Relaxed surfaces of SrLa5Ni2N6 (P4/nmm)

Miller indices refer to the conventional cell with roughly a = 7.5 Å, c = 8.7 Å. A slab's termination, or an adsorbate's site, needn't be the most stable one. Unless it was free, the lattice is the bulk crystal's, which may come from another functional.

A (110) slab (20 La, 24 N, 8 Ni and 4 Sr atoms, net moment 4.9 μB), relaxed in r2SCAN with the first 28 atoms held:
56
Lattice="8.715 0 0 0 10.6704 0 0 0 23.6903" pbc="T T F"
La 1.813 0 10.535
N 4.205 0 10.535
Sr 6.908 0 10.535
N 1.825 2.62 10.535
Ni 0 2.668 10.535
La 4.358 2.668 10.535
N 6.89 2.715 10.535
Sr 1.807 5.335 10.535
N 4.51 5.335 10.535
La 6.902 5.335 10.535
Ni 0 8.003 10.535
La 4.358 8.003 10.535
N 6.89 7.955 10.535
N 1.825 8.05 10.535
Ni 0 0 13.203
N 1.825 0 13.155
La 4.358 0 13.203
La 1.812 2.668 13.203
N 4.358 2.668 13.203
La 6.903 2.668 13.203
Ni 0 5.335 13.203
La 4.358 5.335 13.203
N 6.89 5.335 13.155
La 1.812 8.003 13.203
N 4.358 8.003 13.203
La 6.903 8.003 13.203
N 6.89 0 13.25
N 1.825 5.335 13.25
Ni 8.706 0 7.824
Ni 0.009 5.335 7.824
La 4.342 0 7.946
N 6.87 0 7.939
N 1.845 5.335 7.939
La 4.373 5.335 7.946
N 1.816 0 7.988
La 6.854 2.635 8.03
La 1.861 2.7 8.03
N 6.899 5.335 7.988
La 1.861 7.97 8.03
La 6.854 8.035 8.03
N 4.358 2.668 8.067
N 4.358 8.003 8.067
N 4.527 0 15.692
N 6.891 2.617 15.692
N 1.824 2.718 15.692
N 4.188 5.335 15.692
N 1.824 7.952 15.692
N 6.891 8.053 15.692
Sr 1.872 0 15.816
La 6.858 0 15.77
La 4.358 2.668 15.817
La 1.857 5.335 15.77
Sr 6.843 5.335 15.816
La 4.358 8.003 15.817
Ni 0 2.668 15.88
Ni 0 8.003 15.88

A (001) slab (20 La, 24 N, 8 Ni and 4 Sr atoms, net moment 4.8 μB), relaxed in r2SCAN with the first 20 atoms held:
56
Lattice="7.5451 0 0 0 7.5451 0 0 0 30.69" pbc="T T F"
Ni 0 0 12.33
Ni 3.773 0 12.33
Ni 0 3.773 12.33
Ni 3.773 3.773 12.33
Sr 1.886 1.886 14.138
La 5.659 1.886 14.142
La 1.886 5.659 14.142
La 5.659 5.659 14.144
N 3.806 3.806 14.155
N 7.512 3.806 14.155
N 3.806 7.512 14.155
N 7.512 7.512 14.155
N 5.659 5.659 16.535
La 0 0 16.688
La 3.773 0 16.688
N 5.659 1.886 16.688
La 0 3.773 16.688
La 3.773 3.773 16.688
N 1.886 5.659 16.688
N 1.886 1.886 16.84
La 3.794 3.794 8.091
La 7.523 3.794 8.091
N 5.659 5.659 8.11
La 3.794 7.523 8.091
La 7.523 7.523 8.091
N 1.886 1.886 8.264
N 5.659 1.886 8.289
N 1.886 5.659 8.289
N 0.034 0.034 10.467
N 3.739 0.034 10.467
N 0.034 3.739 10.467
N 3.739 3.739 10.467
La 1.886 1.886 10.571
La 5.659 1.886 10.6
La 1.886 5.659 10.6
Sr 5.659 5.659 10.613
N 0.033 0.033 19.214
N 3.739 0.033 19.214
La 1.886 1.886 19.244
La 5.659 1.886 19.204
N 0.033 3.739 19.214
N 3.739 3.739 19.214
La 1.886 5.659 19.204
Sr 5.659 5.659 19.266
Ni 3.774 3.774 21.05
Ni 7.543 3.774 21.05
Ni 3.774 7.543 21.05
Ni 7.543 7.543 21.05
La 5.659 1.886 22.796
La 1.886 5.659 22.796
N 3.87 3.87 22.871
N 7.448 3.87 22.871
N 3.87 7.448 22.871
N 7.448 7.448 22.871
Sr 1.886 1.886 22.978
La 5.659 5.659 23.087

A (210) slab (40 La, 48 N, 16 Ni and 8 Sr atoms, net moment 12.1 μB), relaxed in r2SCAN with the first 42 atoms held:
112
Lattice="8.715 0 0 0 16.8713 0 0 0 28.3386" pbc="T T F"
La 1.813 0.844 12.083
N 4.205 0.844 12.083
Sr 6.908 0.844 12.083
La 1.812 9.279 12.083
N 4.358 9.279 12.083
La 6.903 9.279 12.083
N 1.825 3.329 12.911
Ni 0 3.374 12.926
La 4.358 3.374 12.926
N 6.89 3.419 12.941
Ni 0 11.81 12.926
La 4.358 11.81 12.926
N 6.89 11.825 12.881
N 1.825 11.795 12.972
Sr 1.807 5.905 13.77
N 4.51 5.905 13.77
La 6.902 5.905 13.77
La 1.812 14.341 13.77
N 4.358 14.341 13.77
La 6.903 14.341 13.77
Ni 0 0 14.614
N 1.825 0.015 14.569
La 4.358 0 14.614
Ni 0 8.436 14.614
La 4.358 8.436 14.614
N 6.89 8.391 14.599
N 1.825 8.481 14.629
N 6.89 16.856 14.659
La 1.812 2.531 15.457
N 4.358 2.531 15.457
La 6.903 2.531 15.457
La 1.813 10.966 15.457
N 4.205 10.966 15.457
Sr 6.908 10.966 15.457
N 1.825 5.046 16.346
Ni 0 5.061 16.301
La 4.358 5.061 16.301
N 6.89 5.076 16.256
Ni 0 13.497 16.301
N 1.825 13.452 16.286
La 4.358 13.497 16.301
N 6.89 13.542 16.316
Ni 8.7 5.219 7.91
La 4.361 5.27 7.894
Ni 0.006 13.74 7.867
La 4.385 13.682 7.898
N 1.767 13.844 7.967
N 6.937 5.235 8.072
N 1.773 5.275 8.083
N 6.94 13.799 8.052
N 4.219 7.424 8.821
La 1.818 7.605 8.798
Sr 6.858 7.654 8.765
N 4.369 15.872 8.868
La 1.857 16.048 8.855
La 6.889 16.064 8.894
Ni 8.698 1.669 9.568
Ni 0.004 10.072 9.585
La 4.358 10.059 9.618
N 1.819 1.635 9.7
La 4.367 1.62 9.651
N 6.86 1.652 9.655
N 1.834 9.977 9.735
N 6.889 10.076 9.756
N 4.491 12.588 9.995
N 4.355 4.193 10.081
La 1.796 4.175 10.28
La 6.918 4.174 10.273
Sr 1.795 12.601 10.276
La 6.949 12.604 10.267
N 1.835 6.765 11.124
Ni 8.703 6.75 11.216
N 6.853 15.124 11.194
Ni 0.004 15.177 11.226
N 1.862 15.225 11.217
La 4.362 6.705 11.287
N 6.872 6.729 11.282
La 4.359 15.13 11.304
La 1.815 7.629 17.111
La 6.9 7.623 17.105
Sr 1.794 16.075 17.092
La 6.931 16.064 17.095
N 4.355 7.568 17.16
N 4.514 15.986 17.174
La 4.361 1.75 18.025
La 4.346 10.164 18.046
N 1.858 10.247 18.103
N 6.852 1.645 18.235
N 1.876 1.731 18.227
Ni 0.009 10.244 18.227
Ni 0.001 1.714 18.267
N 6.851 10.159 18.258
N 4.165 4.325 18.629
N 4.377 12.739 18.617
La 1.828 4.289 18.739
La 1.837 12.743 18.68
La 6.877 12.706 18.671
Sr 6.873 4.291 18.799
N 1.812 6.804 19.457
N 6.901 6.916 19.514
La 4.368 15.097 19.549
La 4.35 6.669 19.618
N 1.833 15.274 19.601
N 6.904 15.282 19.557
Ni 0.007 6.805 19.658
Ni 0.01 15.227 19.707
N 4.361 0.566 20.218
N 4.517 8.976 20.23
La 2.003 0.675 20.399
La 6.704 0.68 20.428
La 6.733 9.134 20.455
Sr 2.006 9.157 20.475
